Relaxed surfaces of Sn2SeS (Pmc21)

Miller indices refer to the conventional cell with roughly a = 4.0 Å, b = 4.4 Å, c = 11.4 Å. A slab's termination, or an adsorbate's site, needn't be the most stable one. Unless it was free, the lattice is the bulk crystal's, which may come from another functional.

A (012) slab (6 S, 6 Se and 12 Sn atoms), relaxed in r2SCAN+rVV10 with the first 8 atoms held:
24
Lattice="4.0343 0 0 0 14.5236 0 0 0 23.5567" pbc="T T F"
Se 0 10.46 10.683
S 2.017 13.684 11.009
Sn 2.017 3.32 11.271
Sn 0 7.182 11.309
Sn 0 0.528 12.067
Sn 2.017 11.406 12.301
Se 0 4.692 12.549
S 2.017 7.915 12.874
Se 0 7.513 7.084
S 2.017 10.65 7.383
Sn 0 4.825 7.718
Sn 0 11.919 8.423
Sn 2.017 0.135 8.459
Sn 2.017 8.363 8.694
Se 0 1.827 9.043
S 2.017 5.177 9.408
Se 0 13.199 14.107
S 2.017 1.917 14.32
Sn 0 10.013 14.824
Sn 2.017 6.345 14.954
Sn 0 3.376 15.056
Sn 2.017 13.458 15.941
Se 0 7.652 16.213
S 2.017 10.876 16.291
